Relaxed structures: P-3c1 Mg4Ta2O9(0001) on F-43m CdTe(111)B

3 cells of Mg4Ta2O9(0001) on 4 of CdTe(111)B, with [01-10] along [10-1]; the film is strained by +3.8% and +3.8% in the plane and −1.8% along its normal. The learned potential PET-MAD placed the film on the substrate, for up to three pairs of terminations. DFT then relaxed up to 6 Å on each side of the interface, with the rest of the substrate held and the rest of the film rigid, and the same atoms of each slab alone.

The interface (24 Cd, 36 Mg, 81 O, 18 Ta and 24 Te atoms), relaxed in r2SCAN+rVV10:
183
Lattice="9.2304 0 0 4.6152 7.9938 0 0 0 56" pbc="T T F"
Te 2.317 1.34 7.631
Te 6.928 1.641 7.606
Cd 11.536 4.221 7.583
Te 4.873 5.19 7.601
Te 8.969 5.186 7.596
Cd 9.428 7.893 7.582
Cd 13.668 7.9 7.582
Cd 6.924 1.347 10.429
Cd 4.63 5.322 10.426
Cd 9.219 5.322 10.423
Cd 2.31 1.333 10.475
Te 4.615 2.665 11.398
Te 9.23 2.665 11.398
Te 6.923 6.662 11.398
Te 11.538 6.662 11.398
Cd 4.615 2.665 14.224
Cd 9.23 2.665 14.224
Cd 6.923 6.662 14.224
Cd 11.538 6.662 14.224
Te 0 0 15.166
Te 4.615 0 15.166
Te 2.308 3.997 15.166
Te 6.923 3.997 15.166
Cd 0 0 17.992
Cd 4.615 0 17.992
Cd 2.308 3.997 17.992
Cd 6.923 3.997 17.992
Te 2.308 1.332 18.934
Te 6.923 1.332 18.934
Te 4.615 5.329 18.934
Te 9.23 5.329 18.934
Cd 2.308 1.332 21.76
Cd 6.923 1.332 21.76
Cd 4.615 5.329 21.76
Cd 9.23 5.329 21.76
Te 9.236 2.636 22.675
Te 4.585 2.67 22.675
Te 6.94 6.681 22.68
Te 11.535 6.66 22.735
Cd 9.323 2.407 25.491
Cd 4.336 2.705 25.49
Cd 7.086 6.871 25.499
Cd 11.533 6.661 25.573
Te 6.913 3.99 25.866
Te 4.729 0.171 26.618
Te 11.317 4.014 26.618
Te 4.691 7.801 26.625
Cd 6.899 3.991 28.487
Mg 5.267 1.196 29.328
Mg 10.139 3.974 29.324
Mg 5.296 6.803 29.33
O 9.926 2.134 29.941
O 6.903 2.242 29.873
O 3.776 2.3 29.941
O 5.382 4.863 29.873
O 8.417 4.872 29.867
O 6.996 7.542 29.943
O 11.637 4.947 30.029
O 9.974 7.406 30.03
O 12.934 7.617 30.029
Ta 8.412 1.348 30.736
Ta 3.852 4.003 30.736
Ta 8.434 6.622 30.735
Mg 2.285 1.326 31.202
Mg 11.515 6.657 31.262
Mg 6.897 3.991 31.542
O 3.799 0.159 32.203
O 0.515 0.599 32.203
O 7.105 0.598 32.222
O 8.418 2.865 32.223
O 2.537 3.224 32.202
O 5.162 3.239 32.224
O 3.857 5.511 32.222
O 7.116 5.87 32.223
O 9.735 5.867 32.222
Mg 5.339 1.318 33.019
Mg 9.993 3.978 33.019
Mg 5.363 6.679 33.019
Ta 8.434 1.322 33.714
Ta 3.819 3.997 33.714
Ta 8.443 6.657 33.714
O 6.856 2.082 34.489
O 3.957 2.247 34.491
O 9.88 2.32 34.491
O 11.472 4.746 34.489
O 8.572 4.912 34.491
O 5.265 4.984 34.491
O 6.856 7.411 34.489
O 9.88 7.649 34.491
O 13.188 7.576 34.491
Mg 2.283 1.328 35.397
Mg 6.898 3.992 35.397
Mg 11.513 6.657 35.397
Mg 5.36 1.328 35.893
Mg 9.975 3.992 35.893
Mg 5.36 6.657 35.893
O 6.994 0.338 36.797
O 3.685 0.408 36.8
O 0.786 0.573 36.799
O 2.379 3.002 36.797
O 8.3 3.072 36.8
O 5.401 3.237 36.799
O 3.685 5.737 36.8
O 6.994 5.667 36.797
O 10.017 5.902 36.799
Ta 8.436 1.327 37.577
Ta 3.821 3.992 37.577
Ta 8.436 6.657 37.577
Mg 2.283 1.326 38.282
Mg 6.898 3.991 38.282
Mg 11.514 6.655 38.282
O 7.133 2.087 39.074
O 9.747 2.076 39.073
O 3.814 2.483 39.075
O 5.132 4.74 39.073
O 11.748 4.752 39.074
O 8.429 5.148 39.075
O 7.133 7.416 39.074
O 9.747 7.405 39.073
O 13.045 7.813 39.075
Mg 5.361 1.327 39.862
Mg 9.976 3.991 39.862
Mg 5.361 6.656 39.862
Ta 8.437 1.326 40.569
Ta 3.822 3.991 40.569
Ta 8.437 6.655 40.569
O 0.643 0.326 41.348
O 3.971 0.406 41.345
O 6.853 0.585 41.348
O 5.258 2.991 41.348
O 8.586 3.071 41.345
O 2.238 3.25 41.348
O 3.971 5.736 41.345
O 9.873 5.655 41.348
O 6.853 5.914 41.348
Mg 2.283 1.326 42.251
Mg 6.898 3.991 42.251
Mg 11.513 6.655 42.251
Mg 5.361 1.327 42.748
Mg 9.976 3.991 42.748
Mg 5.361 6.656 42.748
O 10.021 2.071 43.653
O 3.673 2.249 43.651
O 7 2.328 43.656
O 5.406 4.735 43.653
O 8.289 4.913 43.651
O 11.615 4.992 43.656
O 10.021 7.4 43.653
O 12.904 7.578 43.651
O 7 7.657 43.656
Ta 8.438 1.326 44.447
Ta 3.823 3.991 44.447
Ta 8.438 6.655 44.447
Mg 2.283 1.326 45.077
Mg 6.898 3.991 45.077
Mg 11.513 6.655 45.077
O 3.808 0.19 45.937
O 0.534 0.573 45.933
O 7.118 0.551 45.934
O 8.423 2.854 45.937
O 2.502 3.216 45.934
O 5.15 3.237 45.933
O 3.808 5.519 45.937
O 7.118 5.88 45.934
O 9.765 5.902 45.933
Mg 5.358 1.323 46.887
Mg 9.973 3.988 46.887
Mg 5.358 6.652 46.887
Ta 8.436 1.323 47.417
Ta 3.82 3.988 47.417
Ta 8.436 6.653 47.417
O 6.895 2.097 48.189
O 3.921 2.269 48.19
O 9.875 2.269 48.188
O 11.51 4.762 48.189
O 5.26 4.934 48.188
O 8.536 4.934 48.19
O 6.895 7.426 48.189
O 9.875 7.598 48.188
O 13.152 7.598 48.19
Mg 2.282 1.323 48.429
Mg 6.897 3.987 48.429
Mg 11.512 6.652 48.429

The strained slab of P-3c1 Mg4Ta2O9(0001) alone (36 Mg, 81 O and 18 Ta atoms), relaxed in r2SCAN+rVV10:
135
Lattice="9.2304 0 0 4.6152 7.9938 0 0 0 32" pbc="T T F"
Mg 5.358 1.328 6.688
Mg 9.973 3.992 6.688
Mg 5.358 6.657 6.687
O 9.971 2.1 6.876
O 3.72 2.276 6.876
O 6.997 2.272 6.877
O 5.356 4.765 6.876
O 8.336 4.941 6.876
O 11.613 4.937 6.877
O 9.971 7.43 6.876
O 6.997 7.601 6.877
O 12.951 7.605 6.876
Ta 8.434 1.328 7.653
Ta 3.819 3.993 7.653
Ta 8.434 6.657 7.653
Mg 2.281 1.328 8.158
Mg 6.896 3.993 8.158
Mg 11.512 6.657 8.158
O 3.838 0.193 9.133
O 0.52 0.548 9.133
O 7.102 0.579 9.133
O 8.453 2.858 9.133
O 2.487 3.244 9.133
O 5.135 3.212 9.133
O 3.838 5.522 9.133
O 7.102 5.908 9.133
O 9.751 5.877 9.133
Mg 5.359 1.328 9.999
Mg 9.974 3.993 9.999
Mg 5.359 6.657 9.999
Ta 8.436 1.329 10.626
Ta 3.821 3.993 10.626
Ta 8.436 6.658 10.625
O 6.855 2.083 11.415
O 3.956 2.248 11.417
O 9.879 2.32 11.416
O 11.471 4.747 11.415
O 8.571 4.913 11.417
O 5.264 4.985 11.416
O 6.855 7.412 11.415
O 9.879 7.65 11.416
O 13.187 7.577 11.417
Mg 2.282 1.329 12.322
Mg 6.897 3.993 12.322
Mg 11.512 6.658 12.322
Mg 5.359 1.329 12.819
Mg 9.974 3.993 12.819
Mg 5.359 6.658 12.819
O 6.993 0.339 13.722
O 3.684 0.409 13.725
O 0.785 0.574 13.725
O 2.378 3.003 13.722
O 8.299 3.073 13.725
O 5.4 3.238 13.725
O 3.684 5.738 13.725
O 6.993 5.668 13.722
O 10.016 5.903 13.725
Ta 8.435 1.328 14.502
Ta 3.82 3.993 14.502
Ta 8.435 6.658 14.502
Mg 2.282 1.327 15.207
Mg 6.897 3.991 15.207
Mg 11.512 6.656 15.207
O 7.132 2.088 16
O 9.746 2.077 15.999
O 3.813 2.484 16
O 5.131 4.741 15.999
O 11.747 4.753 16
O 8.428 5.149 16
O 7.132 7.417 16
O 9.746 7.406 15.999
O 13.043 7.813 16
Mg 5.36 1.328 16.788
Mg 9.975 3.992 16.788
Mg 5.36 6.657 16.788
Ta 8.436 1.327 17.494
Ta 3.821 3.991 17.494
Ta 8.436 6.656 17.494
O 0.642 0.327 18.273
O 3.97 0.407 18.271
O 6.852 0.586 18.274
O 5.257 2.992 18.273
O 8.585 3.072 18.271
O 2.237 3.251 18.274
O 3.97 5.736 18.271
O 9.872 5.656 18.273
O 6.852 5.915 18.274
Mg 2.282 1.327 19.176
Mg 6.897 3.991 19.176
Mg 11.512 6.656 19.176
Mg 5.36 1.328 19.674
Mg 9.975 3.992 19.674
Mg 5.36 6.657 19.674
O 10.02 2.071 20.578
O 3.672 2.25 20.577
O 6.999 2.329 20.581
O 5.405 4.736 20.578
O 8.287 4.914 20.577
O 11.614 4.993 20.581
O 10.02 7.401 20.578
O 12.903 7.579 20.577
O 6.999 7.658 20.581
Ta 8.437 1.327 21.373
Ta 3.822 3.992 21.373
Ta 8.437 6.656 21.373
Mg 2.281 1.327 22.002
Mg 6.897 3.992 22.002
Mg 11.512 6.656 22.002
O 3.807 0.191 22.862
O 0.533 0.574 22.858
O 7.117 0.552 22.859
O 8.422 2.855 22.862
O 2.502 3.217 22.859
O 5.149 3.238 22.858
O 3.807 5.52 22.862
O 7.117 5.881 22.859
O 9.764 5.903 22.858
Mg 5.357 1.324 23.813
Mg 9.972 3.989 23.813
Mg 5.357 6.653 23.813
Ta 8.435 1.324 24.343
Ta 3.819 3.989 24.343
Ta 8.435 6.654 24.343
O 6.894 2.098 25.115
O 3.92 2.27 25.116
O 9.874 2.27 25.114
O 11.509 4.763 25.115
O 5.259 4.934 25.114
O 8.535 4.935 25.116
O 6.894 7.427 25.115
O 9.874 7.599 25.114
O 13.151 7.599 25.116
Mg 2.281 1.324 25.355
Mg 6.896 3.988 25.355
Mg 11.511 6.653 25.355

The interface (24 Cd, 36 Mg, 81 O, 18 Ta and 24 Te atoms), relaxed in r2SCAN+rVV10:
183
Lattice="9.2304 0 0 4.6152 7.9938 0 0 0 57.6" pbc="T T F"
Te 2.314 3.997 6.991
Cd 2.31 1.56 8.679
Cd 4.422 5.212 8.686
Cd 9.438 5.22 8.688
Te 6.926 6.665 9.343
Cd 6.931 1.343 9.796
Te 4.593 2.676 10.005
Te 9.264 2.684 10.004
Te 11.545 6.642 10.002
Cd 4.615 2.665 12.775
Cd 9.23 2.665 12.775
Cd 6.923 6.662 12.775
Cd 11.538 6.662 12.775
Te 0 0 13.717
Te 4.615 0 13.717
Te 2.308 3.997 13.717
Te 6.923 3.997 13.717
Cd 0 0 16.543
Cd 4.615 0 16.543
Cd 2.308 3.997 16.543
Cd 6.923 3.997 16.543
Te 2.308 1.332 17.485
Te 6.923 1.332 17.485
Te 4.615 5.329 17.485
Te 9.23 5.329 17.485
Cd 2.308 1.332 20.311
Cd 6.923 1.332 20.311
Cd 4.615 5.329 20.311
Cd 9.23 5.329 20.311
Te 4.615 2.665 21.254
Te 9.23 2.665 21.254
Te 6.923 6.662 21.254
Te 11.538 6.662 21.254
Cd 9.208 2.606 24.077
Cd 4.582 2.712 24.078
Cd 7 6.668 24.077
Cd 11.544 6.666 24.074
Te 6.925 3.994 24.911
Te 11.479 3.984 25.048
Te 4.641 0.058 25.066
Te 4.664 7.946 25.05
Cd 6.916 3.993 27.7
Cd 11.434 4.588 27.812
Cd 13.382 7.614 27.812
Cd 9.802 7.777 27.837
Te 4.646 5.143 28.946
Te 7.074 1.459 28.961
Te 9.044 5.378 28.952
Mg 8.442 1.324 31.821
Mg 3.871 4.012 31.805
Mg 8.483 6.622 31.815
O 0.869 0.397 32.064
O 6.817 0.37 32.135
O 3.841 0.528 32.063
O 2.243 3.037 32.061
O 5.498 3.041 32.077
O 8.466 3.22 32.081
O 6.83 5.698 32.081
O 10.12 5.692 32.136
O 3.86 5.893 32.137
Ta 2.318 1.322 32.855
Ta 6.93 3.985 32.876
Ta 11.547 6.649 32.911
Mg 5.388 1.317 33.387
Mg 10.011 3.983 33.389
Mg 5.395 6.656 33.387
O 3.632 2.092 34.344
O 10.221 2.075 34.343
O 6.942 7.791 34.344
O 6.943 2.46 34.354
O 5.604 4.737 34.354
O 8.246 4.76 34.356
O 11.556 5.119 34.377
O 10.214 7.407 34.376
O 12.869 7.425 34.377
Mg 8.469 1.322 35.208
Mg 3.855 3.986 35.207
Mg 8.469 6.651 35.208
Ta 2.316 1.322 35.842
Ta 6.932 3.987 35.848
Ta 11.547 6.651 35.862
O 3.759 0.33 36.639
O 7.067 0.403 36.64
O 0.736 0.568 36.637
O 8.374 2.995 36.639
O 2.452 3.067 36.64
O 5.351 3.232 36.637
O 3.759 5.659 36.639
O 7.067 5.732 36.64
O 9.966 5.897 36.637
Mg 5.392 1.322 37.545
Mg 10.008 3.987 37.545
Mg 5.392 6.651 37.545
Mg 8.469 1.322 38.041
Mg 3.854 3.986 38.041
Mg 8.469 6.651 38.041
O 3.896 2.077 38.948
O 6.794 2.242 38.948
O 10.104 2.312 38.945
O 8.511 4.741 38.948
O 11.41 4.906 38.948
O 5.488 4.976 38.945
O 13.126 7.406 38.948
O 6.794 7.571 38.948
O 10.104 7.641 38.945
Ta 2.315 1.322 39.725
Ta 6.931 3.987 39.725
Ta 11.546 6.651 39.725
Mg 5.393 1.323 40.43
Mg 10.008 3.988 40.43
Mg 5.393 6.653 40.43
O 6.924 0.166 41.223
O 1.012 0.562 41.223
O 3.626 0.574 41.222
O 2.309 2.831 41.223
O 5.628 3.227 41.223
O 8.242 3.239 41.222
O 6.924 5.495 41.223
O 3.626 5.903 41.222
O 10.243 5.892 41.223
Mg 8.471 1.323 42.011
Mg 3.855 3.987 42.011
Mg 8.471 6.652 42.011
Ta 2.316 1.324 42.717
Ta 6.932 3.988 42.717
Ta 11.547 6.653 42.717
O 9.963 2.064 43.497
O 7.081 2.243 43.494
O 3.752 2.323 43.496
O 5.348 4.729 43.497
O 11.696 4.908 43.494
O 8.368 4.988 43.496
O 9.963 7.394 43.497
O 7.081 7.572 43.494
O 12.983 7.652 43.496
Mg 5.393 1.324 44.399
Mg 10.008 3.988 44.399
Mg 5.393 6.653 44.399
Mg 8.47 1.323 44.897
Mg 3.855 3.987 44.897
Mg 8.47 6.652 44.897
O 0.879 0.322 45.804
O 6.783 0.401 45.8
O 3.9 0.579 45.801
O 5.495 2.986 45.804
O 2.168 3.065 45.8
O 8.516 3.244 45.801
O 6.783 5.73 45.8
O 10.11 5.651 45.804
O 3.9 5.908 45.801
Ta 2.317 1.323 46.596
Ta 6.932 3.988 46.596
Ta 11.547 6.653 46.596
Mg 5.392 1.323 47.225
Mg 10.007 3.988 47.225
Mg 5.392 6.653 47.225
O 3.644 2.077 48.081
O 10.227 2.098 48.082
O 6.917 2.46 48.085
O 8.259 4.742 48.081
O 5.612 4.763 48.082
O 11.532 5.124 48.085
O 10.227 7.428 48.082
O 12.874 7.406 48.081
O 6.917 7.789 48.085
Mg 8.467 1.326 49.036
Mg 3.852 3.991 49.036
Mg 8.467 6.655 49.036
Ta 2.315 1.326 49.566
Ta 6.93 3.991 49.566
Ta 11.545 6.655 49.566
O 3.755 0.381 50.337
O 7.031 0.381 50.339
O 0.774 0.552 50.338
O 2.416 3.045 50.339
O 8.37 3.045 50.337
O 5.389 3.217 50.338
O 3.755 5.71 50.337
O 7.031 5.71 50.339
O 10.005 5.881 50.338
Mg 5.391 1.327 50.578
Mg 10.007 3.991 50.578
Mg 5.391 6.656 50.578
